Relaxed structures from a DFT study of W at the coincidence interface of Mo(110) with Si-terminated 3C-SiC(111)

They can include metastable forms and reference structures, such as a clean host or a free molecule. Learned potentials proposed many of the starting structures, and made any amorphous part.

A periodic cell (C40Mo69Si40W), relaxed in r2SCAN with the first 32 atoms held:
150
Lattice="-2.7286 7.7175 0 -10.9142 0 0 0.1092 -0.5503 23.1472" pbc="T T T"
Si -10.949 0.038 20.033
Si -5.492 0.038 20.033
Si -10.917 6.227 20.016
Si -5.46 6.227 20.016
Si -8.182 1.572 20.094
Si -2.725 1.572 20.094
Si -10.912 3.148 20.081
Si -5.455 3.148 20.081
Si -8.202 4.701 20.083
Si -2.745 4.701 20.083
C -7.278 0.025 20.551
C -1.821 0.025 20.551
C -10.006 4.699 20.576
C -4.549 4.699 20.576
C -12.711 6.24 20.667
C -7.254 6.24 20.667
C -10.028 1.592 20.796
C -4.571 1.592 20.796
C -7.26 3.145 20.77
C -1.803 3.145 20.77
Mo -10.318 -0.107 22.623
Mo -4.861 -0.107 22.623
Mo -8.581 2.448 22.64
Mo -3.124 2.448 22.64
Mo -12.339 5.031 22.587
Mo -6.882 5.031 22.587
Mo -7.63 -0.115 22.688
Mo -2.173 -0.115 22.688
Mo -11.343 2.441 22.689
Mo -5.886 2.441 22.689
Mo -9.587 5.02 22.696
Mo -4.13 5.02 22.696
Mo -9.608 1.71 1.722
Mo -6.871 1.725 1.685
Mo -4.15 1.709 1.722
Mo -1.414 1.725 1.685
Mo -10.551 4.276 1.674
Mo -7.817 4.295 1.714
Mo -5.093 4.276 1.674
Mo -2.36 4.294 1.714
Mo -11.459 6.845 1.717
Mo -6.002 6.846 1.717
Mo -8.699 6.863 1.726
Mo -3.241 6.864 1.726
Mo -10.542 0.426 3.932
Mo -7.808 0.421 3.95
Mo -5.084 0.425 3.931
Mo -2.351 0.421 3.95
Mo -11.446 2.997 3.931
Mo -8.711 2.999 3.918
Mo -5.988 2.997 3.931
Mo -3.253 2.999 3.919
Mo -12.343 5.566 3.932
Mo -9.623 5.58 3.946
Mo -6.885 5.566 3.932
Mo -4.165 5.58 3.946
Mo -9.645 1.717 6.149
Mo -6.903 1.715 6.145
Mo -1.446 1.716 6.149
Mo -10.513 4.273 6.147
Mo -5.054 4.274 6.146
Mo -11.454 6.862 6.147
Mo -5.997 6.86 6.147
Mo -4.186 1.718 6.151
Mo -7.806 4.274 6.157
Mo -2.348 4.273 6.16
Mo -8.71 6.85 6.153
Mo -3.253 6.851 6.155
Mo -10.609 0.404 8.423
Mo -5.15 0.4 8.421
Mo -7.908 0.466 8.377
Mo -2.453 0.46 8.375
Mo -11.405 2.974 8.412
Mo -8.73 3 8.409
Mo -5.943 2.971 8.405
Mo -3.266 2.998 8.42
Mo -12.28 5.479 8.391
Mo -6.826 5.473 8.396
Mo -9.566 5.622 8.409
Mo -4.107 5.618 8.41
Mo -7.115 -0.07 10.635
Mo -1.657 -0.073 10.633
Mo -9.942 1.632 10.626
Mo -4.505 1.626 10.623
W -7.338 3.198 10.625
Mo -1.886 3.195 10.63
Mo -10.19 4.613 10.605
Mo -4.748 4.611 10.608
Mo -12.91 6.277 10.634
Mo -7.447 6.273 10.636
Si -8.225 1.585 12.522
Si -2.768 1.587 12.516
Si -10.983 3.132 12.524
Si -5.521 3.131 12.53
Si -8.267 4.693 12.522
Si -2.806 4.689 12.516
Si -10.976 6.226 12.514
Si -5.518 6.227 12.516
Si -10.952 0.058 12.558
Si -5.494 0.056 12.56
C -10.043 1.599 13.14
C -4.587 1.597 13.142
C -7.327 3.139 13.142
C -1.871 3.138 13.142
C -10.064 4.676 13.144
C -4.606 4.676 13.143
C -7.317 0.051 13.155
C -1.861 0.051 13.154
C -12.778 6.224 13.161
C -7.321 6.224 13.164
Si -7.312 0.048 15.044
Si -1.855 0.048 15.043
Si -10.039 1.596 15.039
Si -4.582 1.596 15.04
Si -7.316 3.136 15.038
Si -1.859 3.135 15.035
Si -10.044 4.679 15.037
Si -4.586 4.679 15.037
Si -12.764 6.219 15.045
Si -7.306 6.219 15.047
C -9.122 0.056 15.638
C -3.664 0.056 15.639
C -6.398 1.593 15.644
C -0.94 1.593 15.644
C -9.126 3.139 15.646
C -3.669 3.138 15.647
C -11.852 4.671 15.639
C -6.394 4.671 15.64
C -9.119 6.22 15.643
C -3.662 6.22 15.642
Si -9.111 0.052 17.539
Si -3.654 0.052 17.54
Si -11.843 4.674 17.542
Si -6.386 4.674 17.542
Si -9.115 6.216 17.548
Si -3.658 6.216 17.548
Si -6.393 1.595 17.555
Si -0.935 1.595 17.554
Si -9.119 3.141 17.559
Si -3.662 3.141 17.559
C -10.914 0.053 18.142
C -5.457 0.053 18.142
C -10.934 6.219 18.113
C -5.477 6.219 18.113
C -8.211 1.605 18.173
C -2.754 1.606 18.173
C -10.934 3.125 18.169
C -5.477 3.124 18.17
C -8.184 4.675 18.162
C -2.727 4.675 18.162

A slab (C40Mo69Si40W, net moment 2 μB), relaxed in r2SCAN with the first 32 atoms held:
150
Lattice="-2.7286 7.7175 0 -10.9142 0 0 0 0 34.14" pbc="T T F"
Si -5.492 0.038 13.994
Si -0.035 0.038 13.994
Si -10.912 3.148 14.042
Si -5.455 3.148 14.042
Si -8.202 4.701 14.045
Si -2.745 4.701 14.045
Si -10.917 6.227 13.978
Si -5.46 6.227 13.978
Si -8.182 1.572 14.055
Si -2.725 1.572 14.055
C -7.278 0.025 14.513
C -1.821 0.025 14.513
C -10.006 4.699 14.537
C -4.549 4.699 14.537
C -12.711 6.24 14.628
C -7.254 6.24 14.628
C -7.26 3.145 14.731
C -1.803 3.145 14.731
C -10.028 1.592 14.758
C -4.571 1.592 14.758
Mo -12.339 5.031 16.548
Mo -6.882 5.031 16.548
Mo -11.343 2.441 16.65
Mo -8.581 2.448 16.601
Mo -5.886 2.441 16.65
Mo -3.124 2.448 16.601
Mo -13.046 7.61 16.584
Mo -10.358 7.602 16.65
Mo -7.589 7.61 16.584
Mo -4.901 7.602 16.65
Mo -9.587 5.02 16.657
Mo -4.13 5.02 16.657
Si -5.511 0.049 6.502
Si -0.054 0.049 6.502
Si -8.242 1.587 6.505
Si -2.785 1.587 6.505
Si -10.969 3.136 6.501
Si -5.512 3.136 6.501
Si -8.239 4.677 6.5
Si -2.782 4.677 6.5
Si -10.966 6.224 6.502
Si -5.509 6.224 6.502
C -7.318 0.047 7.099
C -1.861 0.047 7.099
C -10.051 1.594 7.099
C -4.594 1.594 7.099
C -7.324 3.131 7.096
C -1.867 3.131 7.096
C -10.049 4.68 7.095
C -4.592 4.68 7.095
C -12.776 6.221 7.094
C -7.318 6.221 7.094
Si -7.311 0.047 8.998
Si -1.854 0.047 8.998
Si -10.044 1.594 9.001
Si -4.587 1.594 9.001
Si -7.317 3.132 8.998
Si -1.86 3.132 8.998
Si -10.041 4.679 8.997
Si -4.584 4.679 8.997
Si -12.766 6.221 8.996
Si -7.309 6.221 8.996
C -9.122 0.054 9.605
C -3.665 0.054 9.605
C -6.401 1.59 9.619
C -0.944 1.59 9.619
C -9.128 3.137 9.62
C -3.671 3.137 9.62
C -11.852 4.671 9.606
C -6.395 4.671 9.606
C -9.118 6.221 9.611
C -3.66 6.221 9.611
Si -9.112 0.05 11.498
Si -3.654 0.05 11.497
Si -6.394 1.593 11.516
Si -0.937 1.593 11.516
Si -9.121 3.14 11.52
Si -3.664 3.14 11.52
Si -11.844 4.675 11.501
Si -6.387 4.675 11.5
Si -9.115 6.217 11.507
Si -3.658 6.217 11.507
C -10.913 0.053 12.111
C -5.456 0.053 12.111
C -8.213 1.605 12.143
C -2.756 1.604 12.143
C -10.936 3.124 12.139
C -5.479 3.124 12.139
C -8.185 4.675 12.132
C -2.728 4.674 12.132
C -10.934 6.219 12.082
C -5.477 6.219 12.082
Mo -9.496 1.161 18.833
Mo -6.761 1.179 18.796
Mo -4.041 1.16 18.834
Mo -1.302 1.177 18.792
Mo -10.441 3.725 18.786
Mo -7.706 3.746 18.821
Mo -4.986 3.726 18.782
Mo -2.248 3.746 18.822
Mo -11.346 6.299 18.824
Mo -8.592 6.313 18.837
Mo -5.892 6.3 18.827
Mo -3.131 6.312 18.839
Mo -11.334 2.451 21.038
Mo -8.604 2.451 21.035
Mo -5.872 2.451 21.038
Mo -3.147 2.451 21.014
Mo -12.229 5.016 21.046
Mo -6.782 5.023 21.029
Mo -13.149 7.593 21.025
Mo -7.703 7.601 21.043
Mo -9.512 5.036 21.053
Mo -4.053 5.029 21.052
Mo -10.423 7.585 21.061
Mo -4.967 7.593 21.059
Mo -6.786 1.15 23.276
Mo -9.514 1.164 23.274
Mo -4.065 1.156 23.277
Mo -1.329 1.167 23.25
Mo -7.693 3.738 23.273
Mo -4.961 3.734 23.255
Mo -2.229 3.746 23.275
Mo -10.419 3.752 23.28
Mo -11.332 6.318 23.285
Mo -8.603 6.301 23.287
Mo -5.883 6.313 23.255
Mo -3.138 6.307 23.256
Mo -5.888 2.447 25.495
Mo -11.319 2.456 25.495
W -8.603 2.451 25.473
Mo -3.146 2.451 25.512
Mo -12.247 5.035 25.542
Mo -9.522 5.03 25.524
Mo -6.798 5.029 25.506
Mo -4.063 5.028 25.479
Mo -13.138 7.591 25.506
Mo -10.413 7.59 25.524
Mo -7.69 7.585 25.542
Mo -4.958 7.591 25.48
Mo -1.294 1.124 27.632
Mo -9.6 1.222 27.619
Mo -3.998 1.185 27.571
Mo -6.824 1.299 27.57
Mo -10.387 3.603 27.567
Mo -7.605 3.678 27.62
Mo -2.293 3.719 27.572
Mo -5.002 3.777 27.63
Mo -5.765 6.291 27.632
Mo -3.257 6.33 27.632

A slab (C40Mo69Si40W, net moment 2 μB), relaxed in r2SCAN with the first 32 atoms held:
150
Lattice="-2.7286 7.7175 0 -10.9142 0 0 0 0 34.14" pbc="T T F"
Si -5.492 0.038 13.994
Si -0.035 0.038 13.994
Si -10.912 3.148 14.042
Si -5.455 3.148 14.042
Si -8.202 4.701 14.045
Si -2.745 4.701 14.045
Si -10.917 6.227 13.978
Si -5.46 6.227 13.978
Si -8.182 1.572 14.055
Si -2.725 1.572 14.055
C -7.278 0.025 14.513
C -1.821 0.025 14.513
C -10.006 4.699 14.537
C -4.549 4.699 14.537
C -12.711 6.24 14.628
C -7.254 6.24 14.628
C -7.26 3.145 14.731
C -1.803 3.145 14.731
C -10.028 1.592 14.758
C -4.571 1.592 14.758
Mo -12.339 5.031 16.548
Mo -6.882 5.031 16.548
Mo -11.343 2.441 16.65
Mo -8.581 2.448 16.601
Mo -5.886 2.441 16.65
Mo -3.124 2.448 16.601
Mo -13.046 7.61 16.584
Mo -10.358 7.602 16.65
Mo -7.589 7.61 16.584
Mo -4.901 7.602 16.65
Mo -9.587 5.02 16.657
Mo -4.13 5.02 16.657
Si -5.511 0.049 6.502
Si -0.054 0.049 6.502
Si -8.242 1.587 6.505
Si -2.785 1.587 6.505
Si -10.969 3.136 6.501
Si -5.512 3.136 6.501
Si -8.239 4.677 6.5
Si -2.782 4.677 6.5
Si -10.966 6.224 6.502
Si -5.509 6.224 6.502
C -7.318 0.047 7.099
C -1.861 0.047 7.099
C -10.051 1.594 7.099
C -4.594 1.594 7.099
C -7.324 3.131 7.096
C -1.867 3.131 7.096
C -10.049 4.68 7.095
C -4.592 4.68 7.095
C -12.776 6.221 7.094
C -7.318 6.221 7.094
Si -7.311 0.047 8.998
Si -1.854 0.047 8.998
Si -10.044 1.594 9.001
Si -4.587 1.594 9.001
Si -7.317 3.132 8.998
Si -1.86 3.132 8.998
Si -10.041 4.679 8.997
Si -4.584 4.679 8.997
Si -12.766 6.221 8.996
Si -7.309 6.221 8.996
C -9.122 0.054 9.605
C -3.665 0.054 9.605
C -6.401 1.59 9.619
C -0.944 1.59 9.619
C -9.128 3.137 9.62
C -3.671 3.137 9.62
C -11.852 4.671 9.606
C -6.395 4.671 9.606
C -9.118 6.221 9.611
C -3.66 6.221 9.612
Si -9.112 0.05 11.498
Si -3.654 0.05 11.497
Si -6.395 1.593 11.516
Si -0.937 1.593 11.516
Si -9.121 3.14 11.52
Si -3.664 3.14 11.52
Si -11.844 4.675 11.501
Si -6.387 4.675 11.5
Si -9.115 6.217 11.507
Si -3.658 6.217 11.507
C -10.913 0.053 12.111
C -5.456 0.053 12.111
C -8.213 1.605 12.143
C -2.756 1.604 12.143
C -10.936 3.124 12.139
C -5.479 3.124 12.139
C -8.185 4.675 12.132
C -2.728 4.674 12.132
C -10.934 6.219 12.082
C -5.477 6.219 12.082
Mo -9.496 1.16 18.832
Mo -6.761 1.179 18.796
Mo -4.041 1.16 18.834
Mo -1.302 1.177 18.792
Mo -10.441 3.725 18.786
Mo -7.706 3.746 18.82
Mo -4.986 3.727 18.783
Mo -2.249 3.746 18.822
Mo -11.346 6.299 18.824
Mo -8.592 6.313 18.837
Mo -5.893 6.299 18.827
Mo -3.132 6.313 18.839
Mo -11.333 2.452 21.037
Mo -8.604 2.451 21.036
Mo -5.872 2.451 21.038
Mo -3.147 2.451 21.014
Mo -12.23 5.016 21.046
Mo -6.783 5.022 21.029
Mo -13.149 7.594 21.026
Mo -7.702 7.6 21.042
Mo -9.512 5.036 21.053
Mo -4.053 5.028 21.052
Mo -10.423 7.585 21.06
Mo -4.968 7.593 21.058
Mo -1.327 1.167 23.25
Mo -6.786 1.149 23.275
Mo -9.513 1.166 23.275
Mo -4.065 1.155 23.278
Mo -7.693 3.736 23.274
Mo -4.963 3.732 23.255
Mo -2.228 3.747 23.274
Mo -10.42 3.751 23.279
Mo -11.332 6.319 23.286
Mo -8.605 6.298 23.287
Mo -5.883 6.311 23.254
Mo -3.139 6.306 23.257
Mo -5.891 2.445 25.495
Mo -11.317 2.456 25.498
Mo -8.601 2.451 25.471
Mo -3.144 2.453 25.511
Mo -12.246 5.035 25.542
Mo -9.525 5.027 25.524
Mo -6.795 5.029 25.508
Mo -4.065 5.025 25.479
Mo -13.139 7.591 25.505
Mo -10.413 7.591 25.524
Mo -7.692 7.582 25.54
W -4.957 7.591 25.479
Mo -1.292 1.122 27.637
Mo -9.6 1.224 27.614
Mo -3.996 1.183 27.567
Mo -6.818 1.296 27.572
Mo -10.392 3.604 27.567
Mo -7.605 3.671 27.612
Mo -2.295 3.724 27.573
Mo -4.998 3.775 27.634
Mo -5.767 6.284 27.643
Mo -3.258 6.331 27.635

A slab (C40Mo69Si40W, net moment 2 μB), relaxed in r2SCAN with the first 32 atoms held:
150
Lattice="-2.7286 7.7175 0 -10.9142 0 0 0 0 34.14" pbc="T T F"
Si -5.492 0.038 13.994
Si -0.035 0.038 13.994
Si -10.912 3.148 14.042
Si -5.455 3.148 14.042
Si -8.202 4.701 14.045
Si -2.745 4.701 14.045
Si -10.917 6.227 13.978
Si -5.46 6.227 13.978
Si -8.182 1.572 14.055
Si -2.725 1.572 14.055
C -7.278 0.025 14.513
C -1.821 0.025 14.513
C -10.006 4.699 14.537
C -4.549 4.699 14.537
C -12.711 6.24 14.628
C -7.254 6.24 14.628
C -7.26 3.145 14.731
C -1.803 3.145 14.731
C -10.028 1.592 14.758
C -4.571 1.592 14.758
Mo -12.339 5.031 16.548
Mo -6.882 5.031 16.548
Mo -11.343 2.441 16.65
Mo -8.581 2.448 16.601
Mo -5.886 2.441 16.65
Mo -3.124 2.448 16.601
Mo -13.046 7.61 16.584
Mo -10.358 7.602 16.65
Mo -7.589 7.61 16.584
Mo -4.901 7.602 16.65
Mo -9.587 5.02 16.657
Mo -4.13 5.02 16.657
Si -5.511 0.049 6.502
Si -0.053 0.049 6.502
Si -8.242 1.587 6.505
Si -2.785 1.587 6.505
Si -10.969 3.136 6.501
Si -5.512 3.136 6.501
Si -8.239 4.677 6.5
Si -2.781 4.677 6.5
Si -10.966 6.224 6.502
Si -5.509 6.224 6.502
C -7.318 0.047 7.099
C -1.861 0.047 7.099
C -10.051 1.594 7.099
C -4.594 1.594 7.099
C -7.324 3.131 7.096
C -1.866 3.131 7.096
C -10.049 4.68 7.095
C -4.592 4.68 7.095
C -12.775 6.221 7.095
C -7.318 6.221 7.094
Si -7.311 0.047 8.999
Si -1.854 0.047 8.999
Si -10.044 1.594 9.001
Si -4.587 1.594 9.001
Si -7.317 3.132 8.998
Si -1.86 3.132 8.998
Si -10.041 4.679 8.997
Si -4.584 4.679 8.997
Si -12.766 6.221 8.997
Si -7.309 6.221 8.996
C -9.122 0.054 9.606
C -3.665 0.054 9.605
C -6.401 1.59 9.62
C -0.944 1.59 9.62
C -9.128 3.138 9.62
C -3.671 3.137 9.62
C -11.852 4.671 9.606
C -6.395 4.671 9.606
C -9.117 6.221 9.612
C -3.66 6.221 9.612
Si -3.654 0.05 11.498
Si -9.112 0.05 11.498
Si -6.394 1.593 11.516
Si -0.937 1.593 11.516
Si -9.121 3.14 11.52
Si -3.664 3.14 11.52
Si -11.844 4.675 11.501
Si -6.387 4.675 11.5
Si -9.115 6.217 11.507
Si -3.658 6.217 11.507
C -10.913 0.053 12.111
C -5.456 0.053 12.111
C -8.213 1.605 12.144
C -2.756 1.604 12.143
C -10.936 3.124 12.139
C -5.479 3.124 12.139
C -8.185 4.675 12.132
C -2.728 4.674 12.132
C -10.934 6.219 12.082
C -5.477 6.219 12.082
Mo -9.497 1.16 18.833
Mo -6.761 1.179 18.795
Mo -4.041 1.159 18.834
Mo -1.302 1.177 18.792
Mo -10.442 3.725 18.786
Mo -7.707 3.746 18.821
Mo -4.986 3.727 18.782
Mo -2.249 3.746 18.821
Mo -11.346 6.299 18.824
Mo -8.592 6.313 18.837
Mo -5.893 6.299 18.827
Mo -3.132 6.313 18.839
Mo -11.334 2.451 21.037
Mo -8.604 2.45 21.036
Mo -5.872 2.451 21.038
Mo -3.147 2.451 21.013
Mo -12.229 5.016 21.044
Mo -6.782 5.022 21.03
Mo -13.15 7.594 21.026
Mo -7.704 7.599 21.041
Mo -9.512 5.035 21.053
Mo -4.053 5.028 21.051
Mo -10.423 7.585 21.061
Mo -4.968 7.592 21.059
Mo -6.787 1.148 23.275
Mo -9.514 1.165 23.276
Mo -4.066 1.155 23.273
Mo -1.327 1.167 23.251
Mo -7.694 3.736 23.275
Mo -4.964 3.732 23.255
Mo -2.228 3.746 23.272
Mo -10.418 3.752 23.279
Mo -11.332 6.319 23.286
Mo -8.604 6.299 23.288
Mo -5.883 6.311 23.254
Mo -3.139 6.307 23.256
Mo -8.603 2.45 25.471
Mo -5.893 2.444 25.494
W -3.146 2.45 25.504
Mo -11.315 2.458 25.494
Mo -12.248 5.033 25.544
Mo -9.522 5.029 25.525
Mo -6.798 5.029 25.507
Mo -4.064 5.028 25.477
Mo -13.139 7.589 25.506
Mo -10.414 7.59 25.526
Mo -7.69 7.586 25.544
Mo -4.958 7.59 25.479
Mo -1.298 1.124 27.628
Mo -9.602 1.227 27.615
Mo -4.004 1.18 27.579
Mo -6.821 1.297 27.573
Mo -10.39 3.602 27.57
Mo -7.602 3.673 27.616
Mo -2.289 3.722 27.58
Mo -4.997 3.775 27.627
Mo -5.764 6.285 27.636
Mo -3.258 6.335 27.636

A slab (C40Mo70Si40W, net moment 1.8 μB), relaxed in r2SCAN with the first 32 atoms held:
151
Lattice="-2.7286 7.7175 0 -10.9142 0 0 0 0 34.14" pbc="T T F"
Si -5.492 0.038 13.994
Si -0.035 0.038 13.994
Si -10.912 3.148 14.042
Si -5.455 3.148 14.042
Si -8.202 4.701 14.045
Si -2.745 4.701 14.045
Si -10.917 6.227 13.978
Si -5.46 6.227 13.978
Si -8.182 1.572 14.055
Si -2.725 1.572 14.055
C -7.278 0.025 14.513
C -1.821 0.025 14.513
C -10.006 4.699 14.537
C -4.549 4.699 14.537
C -12.711 6.24 14.628
C -7.254 6.24 14.628
C -7.26 3.145 14.731
C -1.803 3.145 14.731
C -10.028 1.592 14.758
C -4.571 1.592 14.758
Mo -12.339 5.031 16.548
Mo -6.882 5.031 16.548
Mo -11.343 2.441 16.65
Mo -8.581 2.448 16.601
Mo -5.886 2.441 16.65
Mo -3.124 2.448 16.601
Mo -13.046 7.61 16.584
Mo -10.358 7.602 16.65
Mo -7.589 7.61 16.584
Mo -4.901 7.602 16.65
Mo -9.587 5.02 16.657
Mo -4.13 5.02 16.657
W -10.031 1.603 4.782
Si -5.515 0.05 6.493
Si -0.039 0.076 6.498
Si -8.26 1.592 6.501
Si -2.774 1.588 6.492
Si -10.958 3.121 6.495
Si -5.515 3.133 6.496
Si -8.25 4.657 6.49
Si -2.784 4.68 6.501
Si -10.975 6.232 6.493
Si -5.506 6.223 6.489
C -1.856 0.046 7.087
C -7.323 0.052 7.088
C -4.589 1.592 7.086
C -7.323 3.125 7.096
C -1.862 3.136 7.084
C -10.059 4.684 7.085
C -4.594 4.678 7.09
C -12.783 6.228 7.085
C -7.324 6.213 7.069
C -10.051 1.599 7.213
Si -7.314 0.048 8.995
Si -1.852 0.048 8.994
Si -10.043 1.596 9.046
Si -4.586 1.594 8.993
Si -7.318 3.131 9
Si -1.858 3.132 8.995
Si -10.043 4.679 8.994
Si -4.584 4.679 8.993
Si -12.767 6.225 8.994
Si -7.311 6.218 8.982
C -9.119 0.049 9.62
C -3.665 0.051 9.594
C -6.4 1.589 9.616
C -0.95 1.591 9.632
C -9.126 3.145 9.634
C -3.67 3.137 9.613
C -11.854 4.673 9.601
C -6.396 4.672 9.599
C -9.118 6.222 9.602
C -3.661 6.221 9.608
Si -9.109 0.046 11.505
Si -3.655 0.049 11.493
Si -6.394 1.593 11.514
Si -0.943 1.593 11.522
Si -9.119 3.145 11.527
Si -3.664 3.14 11.517
Si -11.844 4.674 11.499
Si -6.387 4.676 11.498
Si -9.114 6.217 11.503
Si -3.657 6.217 11.506
C -10.914 0.052 12.113
C -5.456 0.052 12.108
C -8.212 1.605 12.145
C -2.76 1.604 12.144
C -10.938 3.124 12.14
C -5.48 3.125 12.136
C -8.183 4.678 12.133
C -2.728 4.674 12.129
C -10.931 6.216 12.084
C -5.477 6.22 12.079
Mo -9.497 1.159 18.832
Mo -6.761 1.177 18.796
Mo -4.041 1.158 18.834
Mo -1.302 1.176 18.792
Mo -10.442 3.724 18.786
Mo -7.707 3.745 18.821
Mo -4.986 3.725 18.783
Mo -2.249 3.744 18.822
Mo -11.346 6.297 18.824
Mo -8.592 6.312 18.837
Mo -5.893 6.298 18.827
Mo -3.131 6.311 18.839
Mo -11.334 2.449 21.038
Mo -8.604 2.448 21.036
Mo -5.872 2.448 21.037
Mo -3.147 2.448 21.014
Mo -12.229 5.013 21.046
Mo -6.782 5.02 21.029
Mo -13.149 7.591 21.026
Mo -7.702 7.598 21.042
Mo -9.512 5.033 21.053
Mo -4.053 5.026 21.052
Mo -10.423 7.582 21.06
Mo -4.968 7.59 21.059
Mo -6.785 1.145 23.275
Mo -9.514 1.161 23.275
Mo -4.064 1.152 23.276
Mo -1.327 1.163 23.25
Mo -10.419 3.747 23.279
Mo -7.693 3.732 23.273
Mo -4.963 3.729 23.254
Mo -2.228 3.742 23.274
Mo -11.331 6.315 23.285
Mo -8.603 6.295 23.287
Mo -5.882 6.308 23.254
Mo -3.138 6.302 23.256
Mo -8.602 2.445 25.47
Mo -5.89 2.44 25.495
Mo -3.144 2.445 25.511
Mo -11.315 2.452 25.495
Mo -12.245 5.029 25.541
Mo -9.522 5.023 25.524
Mo -6.796 5.023 25.504
Mo -4.063 5.022 25.479
Mo -13.138 7.584 25.504
Mo -10.412 7.585 25.523
Mo -7.69 7.579 25.541
Mo -4.956 7.586 25.48
Mo -1.291 1.115 27.63
Mo -9.6 1.22 27.611
Mo -3.999 1.178 27.568
Mo -6.816 1.29 27.57
Mo -10.389 3.597 27.568
Mo -7.603 3.667 27.612
Mo -2.291 3.711 27.569
Mo -5.001 3.772 27.629
Mo -5.764 6.283 27.634
Mo -3.257 6.324 27.634

A slab (C40Mo69Si40W, net moment 2 μB), relaxed in r2SCAN with the first 32 atoms held:
150
Lattice="-2.7286 7.7175 0 -10.9142 0 0 0 0 34.14" pbc="T T F"
Si -5.492 0.038 13.994
Si -0.035 0.038 13.994
Si -10.912 3.148 14.042
Si -5.455 3.148 14.042
Si -8.202 4.701 14.045
Si -2.745 4.701 14.045
Si -10.917 6.227 13.978
Si -5.46 6.227 13.978
Si -8.182 1.572 14.055
Si -2.725 1.572 14.055
C -7.278 0.025 14.513
C -1.821 0.025 14.513
C -10.006 4.699 14.537
C -4.549 4.699 14.537
C -12.711 6.24 14.628
C -7.254 6.24 14.628
C -7.26 3.145 14.731
C -1.803 3.145 14.731
C -10.028 1.592 14.758
C -4.571 1.592 14.758
Mo -12.339 5.031 16.548
Mo -6.882 5.031 16.548
Mo -11.343 2.441 16.65
Mo -8.581 2.448 16.601
Mo -5.886 2.441 16.65
Mo -3.124 2.448 16.601
Mo -13.046 7.61 16.584
Mo -10.358 7.602 16.65
Mo -7.589 7.61 16.584
Mo -4.901 7.602 16.65
Mo -9.587 5.02 16.657
Mo -4.13 5.02 16.657
Si -5.511 0.048 6.502
Si -0.054 0.048 6.502
Si -8.242 1.587 6.505
Si -2.785 1.587 6.505
Si -10.969 3.136 6.501
Si -5.512 3.136 6.501
Si -8.239 4.677 6.5
Si -2.781 4.677 6.5
Si -10.966 6.224 6.502
Si -5.509 6.224 6.502
C -7.318 0.047 7.099
C -1.861 0.047 7.099
C -10.051 1.594 7.099
C -4.594 1.594 7.099
C -7.324 3.131 7.096
C -1.867 3.131 7.096
C -10.049 4.68 7.095
C -4.592 4.68 7.095
C -12.776 6.221 7.094
C -7.318 6.221 7.094
Si -7.311 0.047 8.998
Si -1.854 0.047 8.998
Si -10.044 1.594 9.001
Si -4.587 1.594 9.001
Si -7.317 3.132 8.998
Si -1.86 3.132 8.998
Si -10.041 4.679 8.997
Si -4.584 4.679 8.997
Si -12.766 6.221 8.996
Si -7.309 6.221 8.996
C -9.122 0.054 9.605
C -3.665 0.054 9.605
C -6.401 1.59 9.619
C -0.944 1.59 9.619
C -9.128 3.137 9.62
C -3.671 3.137 9.62
C -11.852 4.671 9.606
C -6.395 4.671 9.606
C -9.117 6.221 9.611
C -3.66 6.221 9.611
Si -3.654 0.05 11.498
Si -9.112 0.05 11.498
Si -6.394 1.593 11.516
Si -0.937 1.593 11.516
Si -9.121 3.14 11.52
Si -3.664 3.14 11.52
Si -11.844 4.675 11.501
Si -6.387 4.675 11.5
Si -9.115 6.217 11.507
Si -3.658 6.217 11.507
C -10.913 0.052 12.111
C -5.456 0.053 12.111
C -8.213 1.605 12.143
C -2.756 1.604 12.143
C -10.936 3.124 12.139
C -5.479 3.124 12.139
C -8.185 4.675 12.132
C -2.728 4.674 12.132
C -10.934 6.219 12.082
C -5.477 6.219 12.082
Mo -9.496 1.161 18.832
Mo -6.761 1.178 18.796
Mo -4.041 1.159 18.834
Mo -1.302 1.177 18.792
Mo -10.442 3.725 18.786
Mo -7.706 3.746 18.82
Mo -4.986 3.727 18.783
Mo -2.249 3.745 18.822
Mo -11.346 6.299 18.824
Mo -8.592 6.313 18.837
Mo -5.893 6.3 18.827
Mo -3.131 6.312 18.839
Mo -11.334 2.451 21.038
Mo -8.604 2.451 21.035
Mo -5.872 2.45 21.038
Mo -3.147 2.45 21.015
Mo -12.23 5.015 21.046
Mo -6.782 5.022 21.03
Mo -13.149 7.593 21.024
Mo -7.703 7.6 21.042
Mo -9.512 5.036 21.053
Mo -4.053 5.027 21.051
Mo -10.423 7.585 21.06
Mo -4.968 7.592 21.059
Mo -6.785 1.149 23.275
Mo -9.513 1.166 23.273
Mo -4.065 1.155 23.277
Mo -1.327 1.166 23.252
Mo -7.694 3.736 23.274
Mo -4.963 3.733 23.255
Mo -2.228 3.744 23.274
Mo -10.419 3.752 23.279
Mo -11.332 6.319 23.285
Mo -8.604 6.299 23.288
Mo -5.884 6.311 23.254
Mo -3.139 6.305 23.255
Mo -8.602 2.449 25.473
Mo -5.89 2.444 25.496
Mo -3.146 2.45 25.512
Mo -11.315 2.457 25.496
Mo -12.247 5.034 25.541
Mo -9.524 5.028 25.524
Mo -6.798 5.028 25.505
Mo -4.063 5.026 25.48
W -13.141 7.588 25.503
Mo -10.414 7.591 25.527
Mo -7.69 7.584 25.541
Mo -4.959 7.589 25.48
Mo -1.289 1.119 27.63
Mo -9.599 1.227 27.619
Mo -3.999 1.184 27.571
Mo -6.815 1.297 27.574
Mo -10.393 3.606 27.57
Mo -7.606 3.674 27.611
Mo -2.293 3.714 27.572
Mo -5 3.779 27.628
Mo -5.766 6.29 27.633
Mo -3.254 6.331 27.639
